Relaxed structures from a DFT study of Ni on Al's site paired with one Al vacancy in Ni5Al3 (Cmmm)

They can include metastable forms and reference structures, such as a clean host or a free molecule. Learned potentials proposed many of the starting structures, and made any amorphous part.

A periodic cell (Al46Ni81), relaxed in r2SCAN:
127
Lattice="-6.5772 7.4016 -7.4559 -6.5772 -7.4016 7.4559 6.5772 7.4016 7.4559" pbc="T T T"
Al -6.556 5.738 -5.594
Ni -4.912 5.513 -3.737
Ni -6.527 7.382 -3.739
Ni -4.909 9.251 -3.73
Al -9.875 2.065 -1.87
Ni -8.088 3.724 -1.866
Ni -5.091 3.679 -1.876
Al -3.266 5.301 -1.866
Al -6.573 5.741 -1.884
Ni -4.748 7.355 -1.883
Ni -1.826 7.393 -1.854
Al -3.298 9.466 -1.862
Al -3.266 1.996 -1.795
Ni -6.644 0.027 -0.01
Ni -3.288 0.022 0.027
Ni -11.486 1.849 -0.002
Ni -4.972 1.84 -0.001
Ni -1.593 1.826 0.007
Ni -8.259 1.873 -0.007
Al -6.581 3.696 -0.005
Ni -3.273 3.655 0.014
Ni -4.919 5.522 -0.006
Ni -1.646 5.535 -0.001
Ni -6.565 7.376 -0.019
Al -3.289 7.383 0.002
Ni -0.029 7.421 0.001
Ni -4.925 9.196 -0.048
Ni -1.707 9.28 0.026
Al -0.034 11.106 0.011
Al -6.586 -1.625 1.862
Ni -11.312 -0.02 1.862
Ni -8.409 0.001 1.862
Ni -4.879 0.012 1.862
Ni -1.712 -0.012 1.862
Al 0.037 1.639 1.862
Al -6.616 1.66 1.862
Al -3.284 1.906 1.862
Al -9.873 2.077 1.862
Ni -8.074 3.721 1.862
Ni -5.08 3.678 1.862
Ni -1.486 3.677 1.862
Ni 1.484 3.721 1.862
Al -3.282 5.323 1.862
Al -6.571 5.752 1.862
Al -0.01 5.771 1.862
Ni -4.761 7.39 1.862
Ni -1.829 7.414 1.862
Al -0.024 9.055 1.862
Al -3.444 9.543 1.862
Ni -1.581 11.124 1.862
Ni 1.484 11.084 1.862
Ni -3.361 -3.649 3.715
Ni -8.193 -1.892 3.718
Ni -1.649 -1.832 3.702
Al -9.849 -0.027 3.728
Ni -6.644 0.027 3.735
Ni -3.288 0.022 3.697
Ni -4.972 1.84 3.725
Ni -1.593 1.826 3.717
Ni -8.259 1.873 3.731
Al -6.581 3.696 3.73
Ni -3.273 3.655 3.71
Al 0 3.696 3.729
Ni 3.274 3.74 3.745
Ni -4.919 5.522 3.73
Ni -1.646 5.535 3.725
Ni 1.638 5.581 3.731
Ni -6.565 7.376 3.743
Al -3.289 7.383 3.723
Ni -0.029 7.421 3.723
Ni -1.707 9.28 3.698
Ni 1.636 9.261 3.724
Al -0.034 11.106 3.713
Ni -4.975 -1.748 3.753
Al 3.305 7.429 3.753
Ni -4.925 9.196 3.772
Ni -8.015 -3.721 5.542
Al -3.301 -1.957 5.522
Al -3.266 1.996 5.52
Ni -5.087 -3.678 5.592
Al -6.587 -1.641 5.59
Ni -4.822 0.047 5.591
Ni -1.755 0.005 5.563
Al 0.03 1.64 5.579
Al -6.623 1.662 5.603
Ni -8.088 3.724 5.59
Ni -5.09 3.679 5.6
Ni -1.437 3.681 5.638
Ni 1.49 3.724 5.588
Al -3.266 5.301 5.59
Al -6.573 5.741 5.608
Al -0.01 5.761 5.59
Ni -4.748 7.355 5.608
Ni -1.826 7.393 5.579
Ni 1.755 7.449 5.59
Ni 4.822 7.407 5.617
Al -0.046 9.064 5.577
Al 3.276 5.444 5.658
Ni -3.303 -3.661 7.435
Ni -4.939 -1.82 7.449
Ni -1.653 -1.843 7.443
Al -3.272 0.027 7.427
Ni -3.276 3.66 7.443
Ni 1.602 5.654 7.427
Al -6.577 -3.705 7.451
Ni -4.941 1.859 7.456
Ni -1.589 1.862 7.456
Ni 3.216 3.752 7.465
Ni -4.912 5.513 7.461
Ni -1.616 5.51 7.463
Ni 4.929 5.569 7.478
Ni -6.527 7.382 7.463
Al -3.271 7.375 7.452
Al 0.176 3.707 7.556
Al -3.296 -2.036 9.318
Ni -4.761 0.02 9.318
Ni -1.809 -0.004 9.318
Al 0.033 1.609 9.318
Al -3.27 2.054 9.318
Ni -1.443 3.68 9.318
Al -3.269 5.305 9.318
Al 3.205 5.472 9.318
Al 0.176 3.707 11.079
Ni -1.653 -1.843 11.193
Ni -1.588 1.862 11.18
Ni -3.276 3.66 11.193
Al 0.03 1.64 13.058

A periodic cell (Al46Ni81), relaxed in r2SCAN:
127
Lattice="-6.5772 7.4016 -7.4559 -6.5772 -7.4016 7.4559 6.5772 7.4016 7.4559" pbc="T T T"
Al -6.56 5.767 -5.585
Al -6.6 3.723 -3.729
Ni -4.913 5.541 -3.719
Ni -6.544 7.401 -3.73
Al -3.289 7.401 -3.715
Ni -4.913 9.262 -3.719
Al -9.866 2.074 -1.881
Ni -8.069 3.714 -1.863
Ni -5.096 3.691 -1.868
Al -6.59 5.774 -1.876
Ni -4.76 7.401 -1.851
Ni -1.817 7.401 -1.851
Al -3.288 1.983 -1.784
Al -3.289 5.329 -1.85
Al -3.289 9.474 -1.85
Ni -13.113 0 0.003
Ni -6.619 0 0.003
Ni -4.969 1.829 0.009
Ni -1.608 1.829 0.009
Ni -11.495 1.859 -0.001
Ni -8.238 1.859 -0.001
Al -6.576 3.695 -0.001
Ni -3.289 3.674 0.009
Al -0.002 3.695 -0.001
Ni -4.937 5.544 -0.002
Ni -1.641 5.544 -0.002
Al -3.289 7.402 0.008
Ni -1.641 9.259 -0.002
Al -0.002 11.108 -0.001
Ni -1.608 12.974 0.009
Ni -3.289 0 0.053
Al -3.288 1.93 1.831
Al -6.595 -1.635 1.871
Ni -11.316 0 1.866
Ni -8.416 0 1.866
Ni -4.821 0 1.918
Ni -1.757 0 1.918
Al -6.595 1.634 1.871
Al 0.017 1.635 1.871
Al -9.866 2.077 1.87
Ni -8.056 3.707 1.87
Ni -5.082 3.682 1.856
Ni -1.495 3.682 1.856
Ni 1.478 3.707 1.87
Al -3.289 5.334 1.857
Al -6.582 5.757 1.864
Al 0.004 5.757 1.864
Ni -4.774 7.402 1.86
Ni -1.804 7.402 1.86
Al 0.004 9.046 1.864
Al -3.289 9.469 1.857
Ni -1.496 11.121 1.856
Ni 1.478 11.096 1.87
Al -6.555 -3.679 3.727
Ni -3.289 -3.657 3.7
Ni -8.242 -1.861 3.736
Ni -4.918 -1.811 3.709
Ni -1.659 -1.811 3.709
Ni -6.611 0 3.726
Ni -4.918 1.811 3.709
Ni -1.659 1.811 3.709
Ni -8.242 1.861 3.737
Al -6.555 3.679 3.727
Ni -3.289 3.657 3.7
Al -0.023 3.679 3.727
Ni -4.926 5.539 3.719
Ni -1.652 5.539 3.719
Ni -8.217 5.555 3.739
Ni 1.639 5.555 3.739
Ni -6.571 7.401 3.729
Al -3.289 7.401 3.715
Ni -0.007 7.402 3.729
Ni 1.639 9.248 3.739
Ni -1.651 9.264 3.719
Ni 3.288 3.733 3.752
Al 3.288 7.401 3.761
Ni 3.288 11.069 3.752
Al -3.288 -2.014 5.539
Ni -4.738 0 5.494
Ni -1.84 0 5.494
Al -3.289 2.014 5.539
Ni -8.058 -3.71 5.588
Ni -5.086 -3.688 5.593
Al -6.565 -1.628 5.58
Al -6.565 1.628 5.58
Al -0.013 1.628 5.58
Ni -8.058 3.71 5.588
Ni -5.086 3.688 5.593
Ni -1.492 3.688 5.593
Ni 1.481 3.71 5.588
Al -3.289 5.328 5.575
Al -6.561 5.755 5.593
Al -0.017 5.755 5.593
Ni -4.755 7.402 5.58
Ni -1.823 7.402 5.58
Ni 1.765 7.402 5.621
Ni 4.812 7.402 5.621
Al -0.016 9.048 5.593
Al 3.288 5.418 5.672
Ni -3.289 -3.684 7.447
Ni -4.928 -1.848 7.446
Ni -1.649 -1.848 7.446
Al -3.289 0 7.406
Ni -4.928 1.848 7.446
Ni -1.649 1.848 7.446
Ni -3.289 3.684 7.447
Al -3.289 7.401 7.446
Ni -6.567 0 7.452
Ni -0.01 0 7.452
Ni 1.64 1.857 7.454
Al 0.001 3.707 7.455
Ni 3.288 3.727 7.465
Ni -4.917 5.542 7.455
Ni -1.66 5.542 7.455
Ni 1.608 5.573 7.465
Al -3.289 -2.053 9.322
Ni -4.75 0 9.315
Ni -1.828 0 9.315
Al -0.005 1.644 9.32
Al -3.289 2.053 9.322
Ni -1.479 3.694 9.326
Ni 1.495 3.719 9.312
Al -3.289 5.324 9.325
Al 3.288 5.471 9.287
Ni -1.639 1.847 11.195
Ni 1.651 1.862 11.175
Al 0.016 1.646 13.049

A periodic cell (Al46Ni81), relaxed in r2SCAN:
127
Lattice="-6.5772 7.4016 -7.4559 -6.5772 -7.4016 7.4559 6.5772 7.4016 7.4559" pbc="T T T"
Al -6.551 5.753 -5.594
Ni -3.271 3.672 -3.692
Ni -4.917 5.538 -3.717
Ni -6.564 7.401 -3.739
Al -3.288 7.401 -3.715
Al -9.881 2.089 -1.869
Ni -8.055 3.711 -1.875
Ni -5.097 3.686 -1.868
Al -6.578 5.763 -1.873
Ni -4.764 7.397 -1.855
Ni -1.802 7.401 -1.863
Al -3.297 9.467 -1.859
Al -3.276 1.988 -1.773
Al -3.274 5.32 -1.846
Ni -13.098 0.009 -0.001
Al -9.889 0.022 -0.001
Ni -3.279 0.013 -0.001
Ni -4.989 1.826 -0.001
Ni -8.233 1.86 -0.001
Ni -1.582 1.857 -0.001
Ni -9.847 3.715 -0.001
Al -6.577 3.695 -0.001
Ni -3.306 3.681 -0.001
Ni -4.944 5.545 -0.001
Ni -1.628 5.519 -0.001
Ni -8.209 5.556 -0.001
Al -3.269 7.381 -0.001
Ni -1.647 9.258 -0.001
Ni -1.599 12.973 -0.001
Ni -4.832 0.001 1.845
Ni -1.737 0 1.845
Al 0.026 1.679 1.821
Al -3.277 1.987 1.771
Ni -1.45 3.687 1.761
Ni 1.449 3.711 1.768
Al -3.274 5.32 1.844
Al 0 5.726 1.824
Al -6.605 -1.647 1.869
Ni -11.331 0 1.88
Ni -8.413 0.005 1.868
Al -6.603 1.643 1.869
Al -9.882 2.089 1.867
Ni -8.055 3.71 1.873
Ni -5.097 3.686 1.866
Al -6.578 5.763 1.872
Ni -4.764 7.397 1.854
Ni -1.802 7.401 1.861
Al 0.002 9.044 1.864
Al -3.297 9.467 1.857
Ni -1.494 11.114 1.859
Ni 1.493 11.091 1.867
Ni -3.304 -3.675 3.707
Ni -8.22 -1.858 3.749
Ni -4.942 -1.842 3.724
Ni -1.652 -1.847 3.713
Ni -6.592 -0.001 3.733
Al -3.286 -0.001 3.685
Ni -4.925 1.845 3.71
Ni -1.635 1.84 3.697
Ni -8.237 1.861 3.735
Ni 1.643 1.857 3.725
Al -6.577 3.7 3.734
Ni -3.271 3.672 3.691
Al 0 3.7 3.674
Ni 3.274 3.726 3.748
Ni -4.917 5.538 3.715
Ni -1.643 5.544 3.706
Ni 1.635 5.56 3.73
Ni -6.564 7.401 3.737
Al -3.288 7.401 3.713
Ni -0.015 7.401 3.722
Ni 1.652 9.246 3.745
Ni -1.659 9.263 3.72
Al 0 11.102 3.72
Al -6.577 -3.701 3.781
Al 3.291 7.401 3.769
Al -3.304 -2.067 5.59
Al -6.576 -1.675 5.63
Ni -4.766 0 5.569
Ni -1.822 -0.006 5.579
Al -6.576 1.642 5.59
Al -0.002 1.64 5.582
Al -3.28 2.05 5.578
Ni -8.071 3.713 5.595
Ni -5.084 3.689 5.588
Ni -1.47 3.69 5.568
Ni 1.471 3.714 5.575
Al -3.281 5.328 5.574
Al -6.551 5.753 5.592
Al -0.027 5.755 5.585
Ni -4.754 7.402 5.574
Ni -1.836 7.406 5.586
Ni 1.745 7.403 5.609
Ni 4.84 7.401 5.609
Al -0.027 9.044 5.585
Ni -8.027 -3.714 5.693
Ni -5.129 -3.69 5.686
Al 3.283 5.423 5.669
Ni -4.931 -5.515 7.455
Ni -4.946 -1.867 7.455
Ni -6.575 -0.011 7.455
Al -3.308 -0.019 7.455
Ni -0.001 0.005 7.455
Ni -4.931 1.845 7.455
Ni -1.647 1.842 7.455
Ni 1.647 1.854 7.455
Al -6.576 3.704 7.455
Ni -3.279 3.685 7.455
Al -0.002 3.705 7.455
Ni 3.28 3.721 7.455
Ni -4.909 5.541 7.455
Ni -1.671 5.545 7.455
Ni 1.601 5.575 7.455
Ni -0.056 7.396 7.455
Al 3.283 5.423 9.241
Al -3.303 -2.067 9.32
Ni -4.766 -0.001 9.341
Ni -1.822 -0.006 9.331
Al -0.002 1.64 9.328
Al -3.28 2.05 9.332
Ni -1.47 3.69 9.342
Ni 1.471 3.714 9.335
Al -3.281 5.328 9.336
Ni -1.652 -1.847 11.197
Ni -1.635 1.84 11.213
Ni 1.643 1.856 11.185
Al 0.025 1.679 13.089

A periodic cell (Al46Ni81), relaxed in r2SCAN:
127
Lattice="-6.5772 7.4016 -7.4559 -6.5772 -7.4016 7.4559 6.5772 7.4016 7.4559" pbc="T T T"
Al -6.546 5.76 -5.593
Al -6.598 3.725 -3.748
Ni -4.905 5.548 -3.735
Ni -6.526 7.401 -3.741
Ni -4.905 9.254 -3.734
Al -9.852 2.072 -1.872
Ni -8.067 3.726 -1.876
Ni -5.093 3.715 -1.893
Al -3.274 5.329 -1.858
Al -6.575 5.77 -1.884
Ni -4.748 7.401 -1.866
Al -3.275 9.473 -1.858
Al -3.294 1.992 -1.804
Ni -1.824 7.401 -1.837
Ni -4.982 1.862 -0.056
Ni -13.103 0 0.011
Ni -1.648 1.808 0.031
Ni -11.482 1.853 0.004
Ni -8.203 1.856 0.005
Al -6.573 3.7 -0.008
Ni -3.301 3.657 0.017
Al -0.02 3.677 0.018
Ni -4.931 5.54 -0.004
Ni -1.661 5.534 0.016
Al -3.298 7.401 0.011
Ni -0.01 7.401 0.008
Ni -1.662 9.269 0.016
Al -0.02 11.126 0.018
Ni -3.395 0 0.098
Al -3.379 -1.834 1.863
Al -6.463 -1.554 1.863
Ni -11.303 0 1.863
Ni -8.343 0 1.863
Ni -1.721 0 1.863
Al -6.463 1.554 1.863
Al 0.031 1.641 1.863
Al -3.379 1.834 1.863
Al -9.844 2.068 1.863
Ni -8.041 3.696 1.863
Ni -5.084 3.655 1.863
Ni -1.54 3.655 1.863
Ni 1.5 3.703 1.863
Al -3.308 5.331 1.863
Al -0.006 5.747 1.863
Al -6.58 5.752 1.863
Ni -4.784 7.401 1.863
Ni -1.813 7.401 1.863
Al -0.007 9.056 1.863
Al -3.308 9.472 1.863
Ni -1.54 11.148 1.863
Ni 1.5 11.099 1.863
Ni -3.395 0 3.628
Al -6.573 -3.7 3.734
Ni -3.301 -3.657 3.709
Ni -8.203 -1.856 3.721
Ni -1.648 -1.808 3.695
Al -9.837 0 3.73
Ni -1.647 1.808 3.695
Ni -8.203 1.856 3.721
Al -6.573 3.699 3.734
Ni -3.301 3.657 3.709
Al -0.02 3.677 3.708
Ni -4.931 5.54 3.73
Ni -1.662 5.534 3.71
Ni 1.645 5.545 3.724
Al -3.298 7.401 3.715
Ni -0.01 7.401 3.718
Ni -1.661 9.269 3.71
Ni 1.645 9.258 3.724
Ni -4.982 -1.862 3.782
Ni -6.597 0 3.763
Ni -4.982 1.862 3.783
Al 3.288 7.401 3.758
Al -3.294 -1.992 5.531
Ni -1.802 0 5.525
Al -3.294 1.992 5.53
Ni -8.067 -3.726 5.602
Ni -5.093 -3.716 5.619
Al -6.6 -1.661 5.619
Ni -4.823 0 5.574
Al 0.003 1.632 5.572
Al -6.6 1.66 5.619
Ni -8.067 3.726 5.601
Ni -5.093 3.716 5.619
Ni -1.49 3.675 5.58
Ni 1.484 3.686 5.563
Al -3.274 5.329 5.584
Al -0.023 5.741 5.563
Al -6.575 5.77 5.61
Ni -4.748 7.401 5.592
Ni -1.824 7.401 5.563
Ni 1.755 7.402 5.608
Al -0.023 9.062 5.563
Al 3.283 5.409 5.651
Ni 4.775 7.401 5.656
Ni -3.275 -3.683 7.441
Ni -1.644 -1.843 7.438
Al -3.289 0 7.424
Ni -0.002 0 7.444
Ni -1.644 1.843 7.438
Ni -3.275 3.683 7.441
Al 0.005 3.702 7.448
Ni 1.595 5.54 7.399
Ni -0.02 7.402 7.418
Ni -4.933 -1.856 7.458
Ni -4.933 1.856 7.458
Ni 1.646 1.862 7.452
Ni 3.277 3.744 7.473
Ni -4.905 5.549 7.46
Ni -1.626 5.545 7.461
Ni 4.929 5.593 7.486
Al -3.26 7.401 7.452
Al -3.271 -2.057 9.319
Ni -4.758 0 9.319
Ni -1.82 0 9.319
Al -0.002 1.649 9.319
Al -3.271 2.057 9.319
Ni -1.464 3.705 9.319
Ni 1.493 3.747 9.319
Al -3.267 5.333 9.319
Ni -3.275 -3.683 11.197
Ni -1.644 -1.843 11.199
Ni -0.002 0 11.194
Ni -1.644 1.842 11.199
Ni 1.646 1.862 11.186
Ni -3.275 3.683 11.197
Al 0.003 1.632 13.066

A periodic cell (Al46Ni81), relaxed in r2SCAN:
127
Lattice="-6.5772 7.4016 -7.4559 -6.5772 -7.4016 7.4559 6.5772 7.4016 7.4559" pbc="T T T"
Al -6.534 5.752 -5.585
Ni -8.212 5.549 -3.737
Ni -4.881 5.536 -3.711
Ni -6.547 7.404 -3.745
Al -3.286 7.412 -3.723
Al -9.863 2.078 -1.884
Ni -8.041 3.71 -1.877
Ni -5.026 3.691 -1.875
Al -3.152 5.253 -1.855
Al -6.555 5.758 -1.879
Ni -4.75 7.392 -1.861
Ni -1.805 7.382 -1.855
Al -3.293 9.465 -1.859
Al -3.192 2.044 -1.803
Ni -0.118 3.692 -0.087
Ni -13.109 0.009 0.01
Al -9.882 0.025 -0.017
Ni -3.29 -0.014 0.017
Ni -4.945 1.825 -0.017
Ni -8.223 1.869 -0.018
Ni -9.831 3.715 -0.017
Al -6.543 3.694 -0.015
Ni -3.289 3.675 0.027
Ni -8.199 5.545 -0.017
Ni -4.903 5.543 -0.019
Ni -6.565 7.396 -0.009
Al -3.284 7.404 0.008
Ni -0.008 7.392 0.011
Ni -1.651 9.26 0.011
Al -0.005 11.107 0
Ni -1.603 12.972 0.012
Ni -1.658 1.8 0.06
Ni -1.694 5.565 0.07
Ni -8.406 0.031 1.842
Al 0.015 1.705 1.804
Al -3.311 1.963 1.819
Ni -1.543 3.686 1.849
Ni 1.486 3.71 1.803
Al -0.007 5.699 1.812
Ni 1.494 11.091 1.85
Al -6.61 -1.646 1.856
Ni -11.329 0.018 1.866
Ni -4.838 -0.015 1.856
Ni -1.744 -0.026 1.875
Al -6.586 1.645 1.858
Al -9.863 2.087 1.859
Ni -8.039 3.71 1.857
Ni -5.101 3.686 1.878
Al -3.311 5.352 1.882
Al -6.561 5.759 1.86
Ni -4.776 7.416 1.864
Ni -1.808 7.43 1.889
Al 0.016 9.046 1.87
Al -3.311 9.482 1.876
Ni -1.484 11.115 1.87
Ni -3.291 -3.674 3.711
Ni -4.992 -1.87 3.741
Ni -8.223 -1.807 3.697
Ni -6.596 -0.005 3.738
Al -3.311 -0.025 3.704
Ni -4.941 1.838 3.728
Ni -1.641 1.83 3.711
Ni -8.228 1.859 3.732
Ni 1.647 1.864 3.717
Al -6.582 3.7 3.737
Ni -3.292 3.675 3.71
Al -0.004 3.699 3.693
Ni 3.284 3.725 3.739
Ni -4.934 5.548 3.734
Ni -1.648 5.555 3.718
Ni 1.64 5.55 3.724
Ni -6.57 7.406 3.742
Al -3.312 7.425 3.729
Ni 0.004 7.398 3.715
Ni -1.64 9.27 3.724
Ni 1.68 9.251 3.741
Al 0.028 11.103 3.725
Al -6.723 -3.701 3.824
Al 3.289 7.39 3.756
Ni -5.077 -3.69 5.586
Al -3.286 -2.057 5.578
Ni -4.801 -0.02 5.58
Ni -1.803 -0.01 5.572
Al -6.591 1.641 5.598
Al 0.013 1.637 5.58
Al -3.289 2.04 5.579
Ni -8.076 3.713 5.597
Ni -5.093 3.691 5.592
Ni -1.479 3.691 5.575
Ni 1.48 3.712 5.579
Al -3.29 5.34 5.576
Al -6.569 5.757 5.6
Al -0.008 5.761 5.583
Ni -4.79 7.424 5.585
Ni -1.816 7.41 5.576
Ni 1.772 7.41 5.608
Ni 4.828 7.42 5.614
Al 0 9.049 5.58
Al -6.634 -1.73 5.68
Al 3.287 5.422 5.671
Ni -4.911 -5.505 7.439
Ni -4.933 -1.88 7.44
Al -3.303 -0.024 7.44
Ni -1.642 1.834 7.441
Ni -3.284 3.686 7.446
Ni -4.915 5.548 7.449
Ni -1.665 5.553 7.441
Ni -0.041 7.407 7.446
Ni -4.936 1.839 7.45
Ni 1.645 1.858 7.459
Al 0.001 3.703 7.453
Ni 3.276 3.72 7.464
Ni 1.597 5.566 7.459
Al -3.287 -2.068 9.311
Ni -4.765 -0.017 9.325
Ni -1.815 -0.034 9.304
Al -0.011 1.641 9.316
Al -3.28 2.034 9.309
Ni -1.483 3.691 9.321
Al -3.282 5.345 9.312
Al 3.27 5.406 9.26
Ni 1.438 3.712 9.367
Ni -1.645 -1.845 11.193
Ni -1.637 1.792 11.162
Ni 1.59 1.886 11.203
Ni -3.239 3.674 11.179
Al -0.039 1.737 13.139

A periodic cell (Al46Ni81), relaxed in r2SCAN:
127
Lattice="-6.5772 7.4016 -7.4559 -6.5772 -7.4016 7.4559 6.5772 7.4016 7.4559" pbc="T T T"
Al -6.551 5.731 -5.591
Ni -3.292 3.684 -3.703
Ni -8.211 5.532 -3.722
Ni -4.933 5.55 -3.729
Al -3.308 7.417 -3.735
Al -9.861 2.07 -1.868
Ni -8.042 3.695 -1.864
Ni -5.06 3.664 -1.862
Al -3.316 5.369 -1.867
Al -6.567 5.759 -1.875
Ni -4.779 7.417 -1.866
Ni -1.808 7.406 -1.871
Al -3.303 9.469 -1.872
Al -3.194 1.949 -1.702
Al -9.89 0.017 -0.001
Ni -3.215 0.014 -0.001
Ni -0.001 0.006 -0.001
Ni -8.222 1.85 -0.001
Ni -4.944 1.814 -0.001
Ni -9.825 3.705 -0.001
Al -6.553 3.683 -0.001
Ni -3.289 3.693 -0.001
Ni -0.074 3.685 -0.001
Ni -8.193 5.549 -0.001
Ni -1.696 5.543 -0.001
Ni -4.943 5.552 -0.001
Al -3.292 7.411 -0.001
Ni -0.001 7.39 -0.001
Ni -1.645 9.251 -0.001
Ni -1.593 12.959 -0.001
Al -0.095 1.75 1.7
Al -3.194 1.949 1.7
Ni -4.801 -0.003 1.836
Ni 1.512 3.703 1.836
Al -0.006 5.703 1.798
Al -6.589 -1.639 1.864
Ni -1.735 -0.055 1.878
Ni -11.384 0.035 1.86
Ni -8.401 0.004 1.862
Al -6.583 1.629 1.865
Al -9.861 2.07 1.865
Ni -8.042 3.695 1.861
Ni -5.06 3.664 1.86
Ni -1.555 3.755 1.878
Al -3.316 5.369 1.865
Al -6.567 5.759 1.873
Ni -4.779 7.417 1.864
Ni -1.808 7.406 1.869
Al 0.014 9.034 1.87
Al -3.303 9.469 1.87
Ni -1.481 11.096 1.869
Ni 1.49 11.086 1.864
Ni -3.29 -3.688 3.718
Ni -4.933 -1.851 3.727
Ni -8.233 -1.833 3.719
Ni -6.577 -0.014 3.736
Al -3.283 -0.009 3.692
Ni 0.003 0.016 3.701
Ni -8.222 1.85 3.729
Ni -4.902 1.834 3.7
Ni -1.645 1.85 3.676
Ni 1.613 1.865 3.7
Al -6.558 3.684 3.721
Ni -3.292 3.684 3.701
Al -0.007 3.709 3.692
Ni 3.288 3.713 3.736
Ni -8.21 5.532 3.719
Ni -4.933 5.55 3.727
Ni -1.656 5.569 3.734
Ni 1.644 5.55 3.727
Al -3.309 7.417 3.733
Ni 0 7.387 3.718
Ni -1.645 9.251 3.725
Al 0.019 11.085 3.733
Al -6.584 -3.693 3.762
Al 3.295 7.392 3.762
Ni 1.675 9.236 3.754
Ni -5.065 -3.699 5.617
Ni -8.132 -3.647 5.576
Al -3.278 -2.063 5.59
Ni -4.763 -0.016 5.578
Ni -1.809 -0.003 5.576
Al -6.564 1.632 5.584
Al -0.011 1.652 5.577
Al -3.278 2.047 5.577
Ni -8.058 3.695 5.585
Ni -5.088 3.684 5.59
Ni -1.48 3.702 5.576
Ni 1.473 3.715 5.577
Al -3.3 5.342 5.581
Al -6.551 5.732 5.588
Al -0.012 5.762 5.59
Ni 4.843 7.346 5.576
Ni -4.806 7.437 5.594
Ni -1.824 7.406 5.592
Ni 1.776 7.399 5.617
Al -0.006 9.031 5.588
Al -6.583 -1.699 5.656
Al 3.294 5.398 5.656
Al -6.673 -5.652 5.753
Ni -4.922 -5.516 7.455
Ni -4.911 -1.876 7.455
Al -3.289 -0.018 7.455
Ni -0.001 0.01 7.455
Ni -4.926 1.836 7.455
Ni -1.645 1.85 7.455
Ni 1.636 1.863 7.455
Al -6.574 3.69 7.455
Ni -3.289 3.689 7.455
Al 0 3.717 7.455
Ni 3.289 3.711 7.455
Ni -4.923 5.549 7.455
Ni -1.673 5.552 7.455
Ni 1.622 5.576 7.455
Ni -0.042 7.396 7.455
Al -3.277 -2.063 9.319
Ni -4.763 -0.016 9.332
Ni -1.809 -0.002 9.334
Al -0.011 1.652 9.332
Al -3.278 2.047 9.332
Ni -1.48 3.702 9.334
Ni 1.473 3.715 9.332
Al -3.3 5.342 9.329
Al 3.294 5.398 9.254
Ni 0.003 0.015 11.208
Ni -1.645 1.85 11.233
Ni 1.613 1.865 11.21

A periodic cell (Al46Ni81), relaxed in r2SCAN:
127
Lattice="-6.5772 7.4016 -7.4559 -6.5772 -7.4016 7.4559 6.5772 7.4016 7.4559" pbc="T T T"
Al -6.55 5.765 -5.599
Al -6.578 3.702 -3.727
Ni -4.926 5.542 -3.717
Ni -6.563 7.404 -3.731
Al -3.284 7.398 -3.717
Al -9.875 2.066 -1.878
Ni -8.069 3.712 -1.869
Ni -5.083 3.686 -1.862
Al -3.282 5.335 -1.856
Al -6.578 5.761 -1.868
Ni -4.766 7.402 -1.858
Ni -1.804 7.397 -1.859
Al -3.288 9.466 -1.856
Al -3.279 1.965 -1.777
Ni -13.097 0.02 -0.01
Ni -4.982 1.828 -0.002
Ni -1.575 1.823 -0.021
Ni -8.243 1.86 -0.004
Al -6.578 3.698 -0.001
Ni -3.29 3.681 -0.001
Ni -4.935 5.544 -0.002
Ni -1.637 5.538 0.001
Al -3.283 7.398 0
Ni 0 7.401 -0.001
Ni -1.652 9.259 0.004
Al 0 11.102 0
Ni -1.583 12.976 0.003
Ni -4.823 0.001 1.832
Ni -1.747 -0.005 1.845
Al -3.265 1.977 1.76
Al -6.603 -1.649 1.868
Ni -11.322 -0.005 1.876
Ni -8.415 0.002 1.861
Al -6.603 1.641 1.863
Al 0.026 1.646 1.851
Al -9.886 2.074 1.858
Ni -8.061 3.706 1.866
Ni -5.092 3.682 1.861
Ni -1.473 3.693 1.852
Ni 1.471 3.717 1.858
Al -3.289 5.332 1.856
Al -6.579 5.771 1.875
Al 0 5.757 1.863
Ni -4.765 7.397 1.85
Ni -1.817 7.403 1.867
Al 0 9.038 1.867
Al -3.31 9.469 1.873
Ni -1.485 11.11 1.863
Ni 1.482 11.086 1.87
Ni -3.288 -3.674 3.702
Ni -8.223 -1.865 3.734
Ni -4.939 -1.849 3.709
Ni -1.644 -1.843 3.713
Ni -6.591 -0.001 3.724
Al -3.293 -0.003 3.684
Ni -4.925 1.841 3.706
Ni -1.647 1.845 3.71
Ni -8.237 1.858 3.731
Ni 1.654 1.861 3.736
Al -6.578 3.696 3.727
Ni -3.289 3.675 3.7
Al 0.001 3.704 3.728
Ni -4.934 5.545 3.718
Ni -1.66 5.548 3.724
Al -3.312 7.405 3.731
Ni -0.016 7.4 3.728
Ni 1.644 9.242 3.746
Ni -1.653 9.258 3.721
Ni 3.289 3.73 3.753
Ni 1.654 5.566 3.75
Al 3.309 7.407 3.783
Ni 3.288 11.073 3.754
Ni -8.1 -3.718 5.595
Ni -5.061 -3.694 5.585
Al -3.298 -2.051 5.582
Al -6.576 -1.664 5.587
Ni -4.764 -0.003 5.576
Ni -1.82 0 5.576
Al -6.578 1.641 5.588
Al -0.001 1.646 5.588
Al -3.289 2.049 5.581
Ni -8.068 3.714 5.593
Ni -5.091 3.687 5.586
Ni -1.495 3.696 5.586
Ni 1.499 3.724 5.594
Al -3.313 5.351 5.578
Al -6.551 5.75 5.591
Al -0.027 5.749 5.591
Ni -1.817 7.401 5.582
Ni 1.727 7.401 5.607
Ni -4.836 7.466 5.582
Ni 4.93 7.468 5.601
Al -0.028 9.056 5.591
Al 3.322 5.462 5.68
Ni -4.932 -5.548 7.431
Al -6.575 -3.758 7.403
Ni -1.673 5.546 7.449
Ni 1.6 5.576 7.449
Al -3.312 7.406 7.438
Ni 3.305 7.409 7.427
Ni -3.288 -3.686 7.454
Ni -4.943 -1.851 7.457
Ni -1.64 -1.846 7.454
Al -3.293 -0.003 7.458
Ni 0 0.003 7.456
Ni -4.929 1.845 7.459
Ni -1.644 1.848 7.456
Ni 1.647 1.86 7.456
Ni -3.288 3.686 7.457
Al -0.001 3.707 7.455
Ni 3.289 3.725 7.455
Ni -4.92 5.541 7.456
Ni -0.057 7.399 7.456
Al 3.29 5.421 9.234
Al -3.288 -2.054 9.33
Ni -4.754 0.002 9.342
Ni -1.818 -0.004 9.331
Al -0.001 1.641 9.334
Al -3.269 2.052 9.346
Ni -1.471 3.695 9.333
Ni 1.472 3.718 9.328
Al -3.289 5.325 9.331
Ni -1.637 -1.839 11.199
Ni 0.016 0.025 11.199
Ni -1.629 1.834 11.223
Ni 1.634 1.851 11.197
Al -0.002 3.645 11.236
